Relaxed surfaces of SnS2O6F2 (P21/c)

Miller indices refer to the conventional cell with roughly a = 5.3 Å, b = 9.8 Å, c = 14.0 Å, beta = 110.3°. A slab's termination, or an adsorbate's site, needn't be the most stable one. Unless it was free, the lattice is the bulk crystal's, which may come from another functional.

A (100) slab (24 F, 72 O, 24 S and 12 Sn atoms), relaxed in r2SCAN:
132
Lattice="9.5855 0 0 0 13.8901 0 0 0 29.2121" pbc="T T F"
O 4.23 5.767 7.356
O 0.563 12.712 7.356
Sn 1.981 2.28 7.486
Sn 2.812 9.225 7.486
O 2.075 4.649 7.734
O 2.718 11.594 7.734
O 2.511 0.073 8.14
S 2.992 5.739 8.052
O 2.282 7.018 8.14
S 1.801 12.684 8.052
O 3.915 2.53 8.465
O 8.727 3.544 8.55
O 0.878 9.475 8.465
O 5.651 10.489 8.55
F 5.44 0.728 8.618
F 8.938 7.673 8.618
S 4.727 1.82 9.467
O 1.083 2.398 9.487
S 0.065 8.765 9.467
O 3.71 9.343 9.487
F 3.346 5.453 9.57
F 1.447 12.398 9.57
S 9.432 3.192 9.729
S 4.946 10.137 9.729
O 5.823 2.678 9.901
F 5.984 6.612 9.894
O 8.555 9.623 9.901
F 8.394 13.557 9.894
F 0.419 4.51 10.336
F 4.374 11.455 10.336
O 4.008 1.135 10.485
O 0.785 8.081 10.485
O 8.695 2.596 10.832
O 5.683 9.541 10.832
O 7.131 5.007 11.21
O 7.248 11.952 11.21
S 6.56 6.34 11.329
S 7.818 13.285 11.329
O 6.806 0.418 11.492
O 7.572 7.363 11.492
Sn 6.686 2.816 12.001
Sn 7.692 9.761 12.001
O 4.163 3.726 12.11
O 0.629 10.671 12.11
O 5.425 6.44 12.207
O 8.953 13.385 12.207
Sn 1.816 0.503 12.28
Sn 2.976 7.448 12.28
O 1.939 2.934 12.742
O 2.854 9.879 12.742
S 3.001 3.898 12.932
S 1.792 10.843 12.932
O 2.502 5.263 13.028
O 2.291 12.208 13.028
O 3.838 0.704 13.43
O 0.955 7.649 13.43
F 9.091 5.772 13.574
F 5.287 12.717 13.574
O 8.737 2.104 13.742
O 5.641 9.049 13.742
O 1.008 0.655 14.403
F 3.498 3.612 14.405
S 0.154 6.925 14.405
O 3.785 7.6 14.403
F 1.295 10.557 14.405
S 4.639 13.87 14.405
O 5.801 0.783 14.809
S 9.432 1.458 14.807
F 6.088 4.772 14.807
O 8.578 7.728 14.809
S 4.947 8.403 14.807
F 8.291 11.717 14.807
O 0.848 6.28 15.47
O 3.945 13.225 15.47
F 0.495 2.612 15.638
F 4.298 9.557 15.638
O 8.63 0.734 15.782
O 5.748 7.679 15.782
O 7.084 3.121 16.184
O 7.294 10.066 16.184
S 6.585 4.485 16.28
S 7.793 11.43 16.28
O 7.646 5.45 16.47
O 6.732 12.395 16.47
Sn 6.609 0.936 16.932
Sn 7.769 7.881 16.932
O 4.16 1.944 17.005
O 0.632 8.889 17.005
O 5.422 4.657 17.102
O 8.956 11.602 17.102
Sn 2.899 5.568 17.211
Sn 1.893 12.513 17.211
O 2.013 1.02 17.72
O 2.78 7.965 17.72
S 3.026 2.043 17.883
S 1.767 8.989 17.883
O 2.455 3.376 18.002
O 2.338 10.321 18.002
O 0.89 5.788 18.38
O 3.903 12.733 18.38
O 8.801 0.303 18.727
O 5.577 7.248 18.727
F 9.167 3.874 18.876
F 5.211 10.819 18.876
F 3.601 1.772 19.318
O 3.763 5.706 19.311
F 1.192 8.717 19.318
O 1.03 12.651 19.311
S 0.154 5.192 19.483
S 4.639 12.137 19.483
F 6.239 2.931 19.642
F 8.139 9.876 19.642
O 8.502 5.986 19.725
S 4.858 6.564 19.745
O 5.876 12.931 19.725
S 9.52 13.509 19.745
F 0.647 0.711 20.594
F 4.145 7.656 20.594
O 0.858 4.84 20.662
O 5.671 5.853 20.747
O 3.934 11.785 20.662
O 8.708 12.798 20.747
O 7.304 1.366 21.072
O 7.074 8.311 21.072
S 6.594 2.645 21.16
S 7.785 9.59 21.16
O 7.511 3.734 21.478
O 6.867 10.68 21.478
Sn 7.605 6.103 21.726
Sn 6.774 13.048 21.726
O 5.355 2.617 21.856
O 9.023 9.562 21.856

A (10-2) slab (24 F, 72 O, 24 S and 12 Sn atoms), relaxed in r2SCAN:
132
Lattice="9.5855 0 0 0 14.2421 0 0 0 29.3191" pbc="T T F"
O 7.516 0.629 7.335
O 6.862 7.75 7.335
F 5.12 6.152 7.74
F 9.258 13.273 7.74
O 8.669 3.867 8.216
O 5.71 10.988 8.216
S 8.259 0.065 8.399
Sn 1.603 1.836 8.376
S 6.119 7.186 8.399
Sn 3.189 8.957 8.376
O 3.685 2.83 8.998
O 1.108 9.951 8.998
O 9.184 0.966 9.105
O 5.194 8.088 9.105
F 0.332 5.639 9.228
F 4.46 12.76 9.228
O 6.874 6.364 9.341
O 7.504 13.485 9.341
S 9.302 4.216 9.435
S 5.076 11.337 9.435
O 0.929 3.414 9.753
O 3.864 10.535 9.753
O 5.696 3.728 9.97
O 8.682 10.849 9.97
O 2.319 0.656 10.087
F 5.228 1.423 10.134
O 2.474 7.777 10.087
F 9.15 8.544 10.134
S 4.55 2.833 10.166
S 0.243 9.954 10.166
O 8.497 4.363 10.637
O 5.881 11.484 10.637
O 3.965 5.942 10.691
O 0.828 13.063 10.691
S 2.912 6.817 11.111
S 1.881 13.938 11.111
O 3.913 2.922 11.442
Sn 6.486 5.289 11.35
O 0.88 10.043 11.442
Sn 7.892 12.41 11.35
O 1.8 6.213 11.791
O 2.993 13.334 11.791
F 8.229 1.498 12.104
F 6.15 8.619 12.104
F 1.233 0.64 12.192
F 3.56 7.761 12.192
O 6.723 3.212 12.754
O 7.655 10.333 12.754
Sn 1.769 3.963 13.09
O 8.611 6.061 13.118
Sn 3.024 11.084 13.09
O 5.767 13.182 13.118
S 7.778 2.405 13.311
S 6.6 9.527 13.311
O 8.971 3.097 13.716
O 5.408 10.218 13.716
O 3.771 4.942 13.773
O 1.022 12.063 13.773
F 4.421 0.627 14.119
F 0.371 7.748 14.119
O 7.29 1.429 14.279
S 9.336 6.332 14.314
O 7.088 8.55 14.279
S 5.043 13.453 14.314
O 0.93 5.486 14.546
O 3.863 12.608 14.546
O 5.722 5.91 14.773
O 8.656 13.031 14.773
O 2.295 2.847 15.04
S 4.543 5.064 15.005
O 2.498 9.968 15.04
S 0.25 12.186 15.005
F 5.164 3.649 15.2
F 9.214 10.77 15.2
O 8.564 6.455 15.546
O 5.815 13.576 15.546
O 0.615 1.178 15.603
O 4.178 8.299 15.603
S 1.808 1.87 16.008
S 2.985 8.991 16.008
Sn 7.817 0.313 16.229
O 3.819 5.336 16.201
Sn 6.561 7.434 16.229
O 0.974 12.457 16.201
O 2.863 1.064 16.565
O 1.93 8.185 16.565
F 8.352 3.636 17.127
F 6.026 10.757 17.127
F 1.357 2.778 17.215
F 3.436 9.899 17.215
O 6.592 5.184 17.528
O 7.786 12.305 17.528
O 5.672 1.354 17.877
O 8.706 8.475 17.877
Sn 1.693 6.107 17.969
Sn 3.1 13.229 17.969
S 7.704 4.579 18.208
S 6.674 11.701 18.208
O 8.758 5.455 18.629
O 5.62 12.576 18.629
O 3.705 7.034 18.682
O 1.088 14.155 18.682
S 5.035 1.442 19.153
F 4.357 2.852 19.185
O 7.267 3.62 19.232
S 9.343 8.563 19.153
F 0.436 9.973 19.185
O 7.112 10.741 19.232
O 3.889 0.548 19.349
O 0.904 7.669 19.349
O 8.657 0.861 19.567
O 5.722 7.982 19.567
S 0.284 0.06 19.884
S 4.509 7.181 19.884
O 2.081 5.033 19.978
O 2.712 12.154 19.978
F 5.125 5.758 20.091
F 9.253 12.879 20.091
O 0.402 3.309 20.214
O 4.391 10.43 20.214
O 5.901 1.445 20.321
O 8.478 8.566 20.321
Sn 7.982 2.44 20.943
S 1.327 4.211 20.92
Sn 6.396 9.561 20.943
S 3.466 11.332 20.92
O 0.917 0.408 21.103
O 3.876 7.529 21.103
F 0.327 5.244 21.579
F 4.465 12.365 21.579
O 2.069 3.647 21.984
O 2.724 10.768 21.984

A (10-4) slab (32 F, 96 O, 32 S and 16 Sn atoms), relaxed in r2SCAN:
176
Lattice="9.5855 0 0 0 20.8927 0 0 0 27.3225" pbc="T T F"
O 8.969 2.665 6.94
O 5.41 13.111 6.94
F 0.592 4.7 7.276
F 4.201 15.147 7.276
O 2.532 7.476 7.498
O 2.261 17.923 7.498
S 9.516 3.47 7.972
S 4.863 13.916 7.972
O 6.934 0.252 8.111
O 7.444 10.698 8.111
F 5.897 8.869 8.153
F 8.482 19.316 8.153
Sn 1.688 0.771 8.293
Sn 3.104 11.217 8.293
O 3.82 1.954 8.359
O 0.973 12.401 8.359
O 4.292 6.104 8.522
O 0.501 16.55 8.522
O 1.078 2.867 8.689
O 5.711 3.419 8.693
S 3.067 6.852 8.656
O 3.715 13.313 8.689
O 8.668 13.866 8.693
S 1.726 17.299 8.656
O 8.604 4.08 8.928
S 6.451 10.124 8.938
O 5.774 14.527 8.928
S 7.928 20.57 8.938
O 9.137 0.473 9.161
O 5.241 10.919 9.161
S 4.581 2.725 9.318
Sn 6.701 5.364 9.265
S 0.212 13.171 9.318
Sn 7.678 15.81 9.265
O 2.061 6.158 9.484
O 2.731 16.604 9.484
F 3.473 8.072 9.612
F 1.32 18.518 9.612
F 5.28 1.647 10.212
O 3.834 3.522 10.246
O 6.934 9.512 10.18
F 9.098 12.093 10.212
O 0.959 13.969 10.246
O 7.444 19.959 10.18
O 2.246 0.751 10.408
O 2.547 11.197 10.408
O 8.714 6.792 10.461
F 0.477 8.749 10.461
O 5.665 17.239 10.461
F 4.316 19.196 10.461
O 6.71 4.365 11.24
O 7.668 14.812 11.24
F 8.076 2.426 11.367
Sn 1.988 4.987 11.398
S 9.432 7.637 11.362
F 6.303 12.873 11.367
Sn 2.805 15.433 11.398
S 4.946 18.083 11.362
S 1.747 0.341 11.73
O 3.963 6.065 11.722
O 4.2 9.942 11.69
S 3.046 10.788 11.73
O 0.829 16.511 11.722
O 0.593 20.388 11.69
O 1.004 7.033 12.018
O 5.85 7.498 12.023
O 3.789 17.48 12.018
O 8.528 17.944 12.023
S 7.693 3.745 12.15
S 6.685 14.192 12.15
F 1.23 1.705 12.32
O 8.916 4.468 12.289
O 8.634 8.392 12.322
F 3.562 12.152 12.32
O 5.463 14.914 12.289
O 5.745 18.838 12.322
Sn 6.655 9.581 12.452
Sn 7.724 20.027 12.452
O 1.976 10.399 12.605
O 2.816 20.845 12.605
S 4.716 6.849 12.693
S 0.077 17.295 12.693
O 7.071 3.26 13.352
O 7.307 13.707 13.352
F 5.41 5.766 13.578
O 3.975 7.667 13.59
F 8.968 16.212 13.578
O 0.818 18.113 13.59
O 5.61 0.603 13.732
F 4.175 2.504 13.745
O 8.768 11.049 13.732
F 0.617 12.95 13.745
O 2.515 5.01 13.97
O 2.278 15.456 13.97
S 4.87 1.421 14.629
S 9.509 11.867 14.629
O 6.769 8.317 14.717
O 7.609 18.764 14.717
Sn 1.862 9.135 14.87
Sn 2.931 19.582 14.87
O 0.67 3.802 15.033
F 8.355 6.564 15.003
O 3.841 10.324 15.001
O 4.123 14.248 15.033
F 6.023 17.011 15.003
O 0.952 20.77 15.001
S 1.893 4.524 15.172
S 2.9 14.971 15.172
O 3.735 0.772 15.299
O 8.581 1.236 15.304
O 1.058 11.218 15.299
O 5.797 11.683 15.304
O 5.622 2.205 15.6
S 7.839 7.928 15.592
O 8.993 8.774 15.633
O 8.756 12.651 15.6
S 6.539 18.375 15.592
O 5.386 19.221 15.633
Sn 7.598 3.283 15.925
Sn 6.781 13.729 15.925
S 0.153 0.633 15.96
F 1.51 5.843 15.956
S 4.639 11.079 15.96
F 3.283 16.29 15.956
O 2.875 3.904 16.082
O 1.917 14.351 16.082
O 0.872 1.477 16.862
O 7.34 7.519 16.914
F 5.27 9.967 16.861
O 3.921 11.924 16.862
O 7.038 17.965 16.914
F 9.109 20.413 16.861
O 5.752 4.747 17.077
F 4.305 6.623 17.11
O 2.142 9.204 17.143
O 8.626 15.194 17.077
F 0.488 17.069 17.11
O 2.651 19.65 17.143
F 6.113 0.198 17.71
F 8.266 10.644 17.71
O 7.524 2.112 17.838
O 6.854 12.558 17.838
S 5.004 5.545 18.005
S 9.374 15.991 18.005
Sn 2.885 2.906 18.057
Sn 1.908 13.352 18.057
O 0.448 7.797 18.162
O 4.345 18.243 18.162
O 0.981 4.189 18.394
S 1.658 8.592 18.385
O 3.812 14.636 18.394
S 3.135 19.039 18.385
O 3.875 4.85 18.629
O 8.508 5.403 18.633
O 0.918 15.297 18.629
O 5.871 15.849 18.633
S 6.519 1.417 18.666
S 7.859 11.864 18.666
O 5.293 2.166 18.801
O 9.085 12.612 18.801
O 5.765 6.315 18.964
Sn 7.897 7.499 19.03
O 8.613 16.762 18.964
Sn 6.481 17.945 19.03
O 2.651 8.018 19.212
F 1.104 9.847 19.17
O 2.141 18.464 19.212
F 3.689 20.293 19.17
S 0.07 4.8 19.351
S 4.723 15.246 19.351
O 7.054 0.793 19.824
O 7.324 11.24 19.824
F 8.994 3.569 20.047
F 5.385 14.016 20.047
O 0.617 5.605 20.383
O 4.176 16.051 20.383

A (110) slab (24 F, 72 O, 24 S and 12 Sn atoms), relaxed in r2SCAN with the first 70 atoms held:
132
Lattice="10.9477 0 0 2.3288 13.6935 0 0 0 30.451" pbc="T T F"
O 0.656 0.593 11.545
S 7.169 12.244 11.48
Sn 4.105 2.105 11.55
O 5.936 6.42 11.565
F 8.005 3.166 11.933
O 8.987 6.72 11.997
Sn 6.208 8.792 12.043
F 11.355 3.585 12.256
O 1.314 7.485 12.366
F 3.844 12.23 12.37
O 3.492 8.568 12.637
O 7.826 12.27 12.754
S 3.104 13.54 12.791
S 2.282 8.138 13.255
O 8.507 9.408 13.291
O 12.841 13.109 13.409
O 1.743 0.499 13.68
F 12.49 9.448 13.676
F 2.649 4.399 13.79
O 5.017 1.264 14.049
Sn 10.125 12.886 14.003
F 5.999 4.818 14.112
O 8.069 1.564 14.481
Sn 9.899 5.879 14.496
O 2.401 7.392 14.501
O 7.657 6.447 14.609
S 9.164 9.434 14.566
F 5.78 10.911 14.822
O 10.428 2.036 14.911
O 9.988 8.283 14.877
O 9.808 10.691 14.91
O 8.766 3.823 14.974
O 5.335 6.933 14.954
S 9.059 2.407 15.122
S 6.397 5.935 15.13
S 5.053 0.622 15.321
S 2.391 4.15 15.329
O 2.683 2.734 15.477
O 1.022 4.52 15.54
O 3.97 9.56 15.541
O 8.443 13.318 15.497
F 7.998 9.339 15.629
O 3.79 11.968 15.574
O 3.792 0.11 15.842
S 4.615 10.816 15.885
Sn 1.55 0.677 15.955
O 3.381 4.993 15.97
O 11.377 12.859 15.95
F 5.45 1.739 16.339
O 6.432 5.293 16.402
Sn 3.653 7.364 16.448
F 8.8 2.158 16.661
O 9.707 6.058 16.771
F 12.237 10.802 16.775
O 11.885 7.141 17.042
O 5.271 10.842 17.16
S 11.497 12.113 17.196
S 10.675 6.71 17.66
O 5.952 7.981 17.697
O 10.287 11.682 17.814
F 9.935 8.021 18.081
O 12.464 12.765 18.085
F 11.042 2.972 18.195
Sn 7.57 11.458 18.408
F 3.444 3.391 18.518
O 4.791 13.53 18.454
O 5.514 0.137 18.886
Sn 7.344 4.452 18.901
O 10.794 5.964 18.906
S 6.609 8.007 18.971
O 2.597 2.524 7.52
F 3.67 0.389 7.635
S 2.994 1.54 8.461
O 11.043 10.873 9
O 1.939 0.844 9.185
O 4.105 1.939 9.351
F 5.175 5.88 9.382
Sn 10.468 0.686 9.62
O 7.623 2.614 9.625
F 8.53 6.319 9.689
O 10.695 2.998 10.056
Sn 1.428 7.349 10.128
O 10.18 7.933 10.23
S 11.817 10.881 10.19
F 8.32 12.297 10.422
O 2.069 3.595 10.546
O 12.588 9.665 10.474
O 12.608 12.072 10.46
O 11.258 5.283 10.603
O 7.855 8.387 10.608
S 0.681 3.881 10.732
S 8.928 7.389 10.74
S 7.623 2.022 10.915
S 4.914 5.615 10.907
O 5.156 4.2 11.063
O 3.565 6.064 11.121
O 8.671 1.02 11.159
O 6.507 10.969 11.18
O 6.338 13.381 11.165
O 6.34 1.544 11.434
F 10.769 10.885 11.388
O 5.11 5.013 19.016
F 3.01 9.365 19.063
O 7.885 0.493 19.33
O 2.778 5.537 19.292
O 7.44 6.87 19.286
O 7.271 9.281 19.271
O 6.293 2.357 19.388
S 6.536 0.942 19.544
S 3.826 4.535 19.536
S 10.769 2.676 19.719
S 4.851 12.861 19.711
O 11.139 1.274 19.848
O 5.924 11.863 19.842
O 9.38 2.962 19.905
F 5.459 7.953 20.029
O 12.118 8.178 19.991
O 12.138 10.585 19.977
O 3.599 12.318 20.221
S 1.961 9.369 20.261
Sn 12.351 12.902 20.323
O 0.755 3.559 20.395
F 2.919 0.238 20.762
O 3.826 3.943 20.826
Sn 11.93 5.871 20.831
F 6.275 0.677 21.069
O 7.345 4.617 21.1
O 9.51 5.713 21.266
O 2.736 9.377 21.451
S 8.456 5.017 21.99
F 7.779 6.167 22.816
O 8.853 4.032 22.931
